Relaxed structures from a DFT study of the etch step HF(g) → F (on 1 In and 1 Zn) + H (on 1 O) (HF splitting its H-F bond, starting over In and O) on bare amorphous InGaZnO4

They can include metastable forms and reference structures, such as a clean host or a free molecule. Learned potentials proposed many of the starting structures, and made any amorphous part.

A slab (FGa12H7In12O51Zn12), relaxed in r2SCAN+rVV10 with the first 49 atoms held:
95
Lattice="10.829 0 0 0.3179 10.7511 0 0 0 27.5" pbc="T T F"
H 6.159 1.301 6.038
H 9.985 6.903 6
O 6.706 1.677 6.732
H 1.831 8.44 6.737
O 10.09 6.826 6.95
O 8.868 9.608 7.05
H 6.772 5.285 7.134
O 2.513 8.651 7.381
H 3.297 10.146 7.561
Zn 3.717 7.121 7.902
Zn 6.086 3.032 8.03
O 6.423 4.947 7.963
O 2.601 5.678 8.016
In 7.698 0.346 8.124
Zn 0.766 6.134 8.088
Ga 9.493 8.29 8.071
O 3.888 10.652 8.162
O 5.386 7.717 8.442
O 4.489 2.702 9.114
O 0.259 7.92 9.051
O 1.716 3.176 9.243
Zn 1.709 9.127 9.236
Ga 4.83 9.322 9.173
O 7.258 2.042 9.269
In 2.622 1.39 9.402
H 9.552 5.044 9.396
O 10.501 5.272 9.447
O 6.345 10.305 9.376
O 8.415 7.617 9.45
In 3.377 4.463 9.578
In 6.727 6.307 9.645
O 9.246 10.389 9.787
O 0.994 0.127 9.881
O 3.435 8.629 10.243
In 5.629 1.426 10.6
O 8.09 4.944 10.619
O 4.987 5.459 10.582
Ga 10.218 0.599 10.681
O 9.913 2.411 10.734
Zn 8.079 2.971 10.749
In 10.23 7.105 10.838
In 7.68 9.351 10.783
In 0.573 3.853 10.89
O 3.678 0.929 11.12
O 2.184 5.177 11.183
Zn 4.381 7.154 11.381
O 6.287 7.765 11.385
O 6.467 2.804 11.964
Zn 2.419 8.977 11.968
O 6.574 0.068 12.002
O 0.621 8.398 11.994
O 1.511 2.423 12.216
O 10.423 5.526 12.204
O 8.841 8.301 12.176
Zn 5.711 4.557 12.27
Ga 8.691 5.001 12.412
O 9.97 0.274 12.534
Ga 2.891 1.229 12.849
O 3.262 7.291 12.932
Ga 7.15 7.515 13.113
Ga 10.237 9.232 13.095
In 2.442 5.365 13.216
O 7.162 5.661 13.17
O 9.008 3.395 13.278
O 3.008 10.168 13.313
In 10.691 2.079 13.483
O 4.321 4.57 13.614
In 6.387 1.156 13.675
O 4.368 1.687 13.923
O 5.884 8.406 14.265
Zn 3.97 8.547 14.295
O 8.449 7.775 14.532
O 1.562 1.47 14.564
O 1.258 4.488 14.704
Ga 4.719 3.294 14.871
O 10.743 9.573 14.88
O 6.571 2.858 14.976
Ga 8.308 3.35 15.01
Zn 2.01 10.434 15.187
O 7.598 10.63 15.192
Zn 9.147 0.17 15.404
O 9.558 2.01 15.406
Ga 7.172 8.872 15.523
O 2.626 8.699 15.685
O 8.945 4.897 15.824
Zn 0.937 8.041 15.795
Ga 10.839 4.979 15.912
Ga 8.72 6.786 16.077
In 2.035 2.621 16.211
O 3.846 3.392 16.419
O 10.601 6.746 16.381
O 7.59 7.867 16.995
F 1.636 0.767 17.068
O 0.518 3.739 17.23
H 10.619 3.167 17.503

A slab (FGa12H7In12O51Zn12), relaxed in r2SCAN+rVV10 with the first 49 atoms held:
95
Lattice="10.829 0 0 0.3179 10.7511 0 0 0 27.5" pbc="T T F"
H 6.159 1.301 6.038
H 9.985 6.903 6
O 6.706 1.677 6.732
H 1.831 8.44 6.737
O 10.09 6.826 6.95
O 8.868 9.608 7.05
H 6.772 5.285 7.134
O 2.513 8.651 7.381
H 3.297 10.146 7.561
Zn 3.717 7.121 7.902
Zn 6.086 3.032 8.03
O 6.423 4.947 7.963
O 2.601 5.678 8.016
In 7.698 0.346 8.124
Zn 0.766 6.134 8.088
Ga 9.493 8.29 8.071
O 3.888 10.652 8.162
O 5.386 7.717 8.442
O 4.489 2.702 9.114
O 0.259 7.92 9.051
O 1.716 3.176 9.243
Zn 1.709 9.127 9.236
Ga 4.83 9.322 9.173
O 7.258 2.042 9.269
In 2.622 1.39 9.402
H 9.552 5.044 9.396
O 10.501 5.272 9.447
O 6.345 10.305 9.376
O 8.415 7.617 9.45
In 3.377 4.463 9.578
In 6.727 6.307 9.645
O 9.246 10.389 9.787
O 0.994 0.127 9.881
O 3.435 8.629 10.243
In 5.629 1.426 10.6
O 8.09 4.944 10.619
O 4.987 5.459 10.582
Ga 10.218 0.599 10.681
O 9.913 2.411 10.734
Zn 8.079 2.971 10.749
In 10.23 7.105 10.838
In 7.68 9.351 10.783
In 0.573 3.853 10.89
O 3.678 0.929 11.12
O 2.184 5.177 11.183
Zn 4.381 7.154 11.381
O 6.287 7.765 11.385
O 6.467 2.804 11.964
Zn 2.419 8.977 11.968
O 6.56 0.065 12.006
O 0.611 8.417 11.976
O 10.43 5.523 12.193
O 8.834 8.289 12.176
Zn 5.693 4.554 12.285
O 1.501 2.465 12.41
Ga 8.694 5.003 12.419
O 9.979 0.289 12.531
Ga 2.918 1.264 12.795
O 3.235 7.319 12.916
Ga 7.113 7.518 13.122
Ga 10.213 9.244 13.072
In 2.37 5.402 13.225
O 7.15 5.663 13.161
O 9.015 3.411 13.298
O 2.859 10.262 13.294
In 10.648 2.038 13.616
O 4.259 4.57 13.593
In 6.391 1.168 13.68
O 4.345 1.683 13.897
O 5.778 8.399 14.238
Zn 3.886 8.494 14.353
O 8.344 7.838 14.553
Ga 4.689 3.291 14.843
O 1.227 4.736 14.819
O 6.529 2.894 14.925
O 10.683 9.568 14.851
O 1.345 1.506 15.007
Ga 8.254 3.418 15.018
Zn 1.864 10.413 15.017
O 7.471 10.634 15.233
O 9.37 1.975 15.397
Zn 9.019 0.046 15.548
Ga 7.019 8.884 15.533
O 2.513 8.743 15.67
O 8.837 4.974 15.808
Zn 0.831 8.044 15.841
Ga 10.729 5.036 16.139
Ga 8.59 6.827 16.1
In 1.951 3.08 16.221
O 3.894 3.339 16.429
O 10.445 6.839 16.483
H 9.966 1.534 16.737
O 7.403 7.868 16.994
F 10.079 0.707 17.291
O 0.384 3.752 17.274

A slab (FGa12H7In12O51Zn12), relaxed in r2SCAN+rVV10 with the first 49 atoms held:
95
Lattice="10.829 0 0 0.3179 10.7511 0 0 0 27.5" pbc="T T F"
H 6.159 1.301 6.038
H 9.985 6.903 6
O 6.706 1.677 6.732
H 1.831 8.44 6.737
O 10.09 6.826 6.95
O 8.868 9.608 7.05
H 6.772 5.285 7.134
O 2.513 8.651 7.381
H 3.297 10.146 7.561
Zn 3.717 7.121 7.902
Zn 6.086 3.032 8.03
O 6.423 4.947 7.963
O 2.601 5.678 8.016
In 7.698 0.346 8.124
Zn 0.766 6.134 8.088
Ga 9.493 8.29 8.071
O 3.888 10.652 8.162
O 5.386 7.717 8.442
O 4.489 2.702 9.114
O 0.259 7.92 9.051
O 1.716 3.176 9.243
Zn 1.709 9.127 9.236
Ga 4.83 9.322 9.173
O 7.258 2.042 9.269
In 2.622 1.39 9.402
H 9.552 5.044 9.396
O 10.501 5.272 9.447
O 6.345 10.305 9.376
O 8.415 7.617 9.45
In 3.377 4.463 9.578
In 6.727 6.307 9.645
O 9.246 10.389 9.787
O 0.994 0.127 9.881
O 3.435 8.629 10.243
In 5.629 1.426 10.6
O 8.09 4.944 10.619
O 4.987 5.459 10.582
Ga 10.218 0.599 10.681
O 9.913 2.411 10.734
Zn 8.079 2.971 10.749
In 10.23 7.105 10.838
In 7.68 9.351 10.783
In 0.573 3.853 10.89
O 3.678 0.929 11.12
O 2.184 5.177 11.183
Zn 4.381 7.154 11.381
O 6.287 7.765 11.385
O 6.467 2.804 11.964
Zn 2.419 8.977 11.968
O 6.538 0.062 12.013
O 0.614 8.414 11.965
O 10.419 5.532 12.213
O 8.835 8.296 12.179
Zn 5.672 4.551 12.272
O 1.504 2.391 12.368
Ga 8.671 5.014 12.418
O 9.982 0.309 12.544
Ga 2.922 1.242 12.769
O 3.245 7.328 12.9
Ga 7.094 7.515 13.127
Ga 10.227 9.259 13.057
O 8.927 3.394 13.245
In 2.314 5.413 13.231
O 7.116 5.66 13.155
O 2.849 10.266 13.283
In 10.657 2.15 13.626
O 4.209 4.576 13.572
In 6.356 1.174 13.682
O 4.296 1.702 13.946
O 5.773 8.376 14.262
Zn 3.872 8.381 14.428
O 0.839 4.108 14.495
O 8.335 7.808 14.553
Ga 4.692 3.34 14.836
O 10.686 9.541 14.853
O 6.498 2.906 14.951
Ga 8.24 3.406 14.993
Zn 1.909 10.357 14.998
O 1.173 1.38 15.135
F 1.752 6.323 15.074
O 7.488 10.63 15.199
Zn 9.062 0.132 15.355
O 9.343 1.982 15.384
Ga 7.04 8.881 15.526
O 8.897 4.969 15.74
Ga 10.807 5.164 15.768
Zn 0.926 8.045 15.845
O 2.625 8.83 15.809
In 1.963 2.982 15.999
Ga 8.606 6.827 16.113
O 3.818 3.498 16.395
O 10.448 6.847 16.467
O 7.419 7.873 17.006
O 0.658 4.133 17.224
H 1.023 4.638 17.958

A slab (FGa12H7In12O51Zn12), relaxed in r2SCAN+rVV10 with the first 49 atoms held:
95
Lattice="10.829 0 0 0.3179 10.7511 0 0 0 27.5" pbc="T T F"
H 6.159 1.301 6.038
H 9.985 6.903 6
O 6.706 1.677 6.732
H 1.831 8.44 6.737
O 10.09 6.826 6.95
O 8.868 9.608 7.05
H 6.772 5.285 7.134
O 2.513 8.651 7.381
H 3.297 10.146 7.561
Zn 3.717 7.121 7.902
Zn 6.086 3.032 8.03
O 6.423 4.947 7.963
O 2.601 5.678 8.016
In 7.698 0.346 8.124
Zn 0.766 6.134 8.088
Ga 9.493 8.29 8.071
O 3.888 10.652 8.162
O 5.386 7.717 8.442
O 4.489 2.702 9.114
O 0.259 7.92 9.051
O 1.716 3.176 9.243
Zn 1.709 9.127 9.236
Ga 4.83 9.322 9.173
O 7.258 2.042 9.269
In 2.622 1.39 9.402
H 9.552 5.044 9.396
O 10.501 5.272 9.447
O 6.345 10.305 9.376
O 8.415 7.617 9.45
In 3.377 4.463 9.578
In 6.727 6.307 9.645
O 9.246 10.389 9.787
O 0.994 0.127 9.881
O 3.435 8.629 10.243
In 5.629 1.426 10.6
O 8.09 4.944 10.619
O 4.987 5.459 10.582
Ga 10.218 0.599 10.681
O 9.913 2.411 10.734
Zn 8.079 2.971 10.749
In 10.23 7.105 10.838
In 7.68 9.351 10.783
In 0.573 3.853 10.89
O 3.678 0.929 11.12
O 2.184 5.177 11.183
Zn 4.381 7.154 11.381
O 6.287 7.765 11.385
O 6.467 2.804 11.964
Zn 2.419 8.977 11.968
O 6.573 0.069 12.001
O 0.625 8.394 11.994
O 1.506 2.409 12.244
Zn 5.72 4.574 12.243
O 10.43 5.519 12.196
O 8.844 8.294 12.166
Ga 8.7 4.991 12.422
O 9.961 0.266 12.523
Ga 2.892 1.228 12.832
O 3.249 7.291 12.92
Ga 7.153 7.508 13.111
Ga 10.236 9.226 13.094
In 2.368 5.393 13.224
O 7.158 5.652 13.162
O 9 3.383 13.28
O 3.018 10.182 13.316
In 10.681 2.047 13.504
O 4.298 4.607 13.603
In 6.434 1.142 13.681
O 4.384 1.678 13.909
O 5.871 8.389 14.253
Zn 3.968 8.501 14.298
O 8.431 7.78 14.524
O 1.537 1.481 14.646
Ga 4.781 3.296 14.731
O 1.268 4.543 14.746
O 10.702 9.561 14.871
O 6.59 2.862 14.998
Ga 8.357 3.371 15.043
O 7.552 10.618 15.22
Zn 2.247 10.488 15.261
Zn 9.112 0.13 15.413
O 9.531 1.96 15.373
Ga 7.147 8.846 15.528
O 2.647 8.695 15.693
O 8.98 4.915 15.831
Zn 0.918 8.099 15.765
Ga 10.909 5.001 16.12
Ga 8.738 6.783 16.067
In 1.822 2.691 16.288
O 3.887 3.357 16.363
O 10.597 6.809 16.394
F 2.363 0.82 17.031
H 4.362 2.866 17.044
O 7.57 7.836 16.985
O 0.637 3.858 17.371
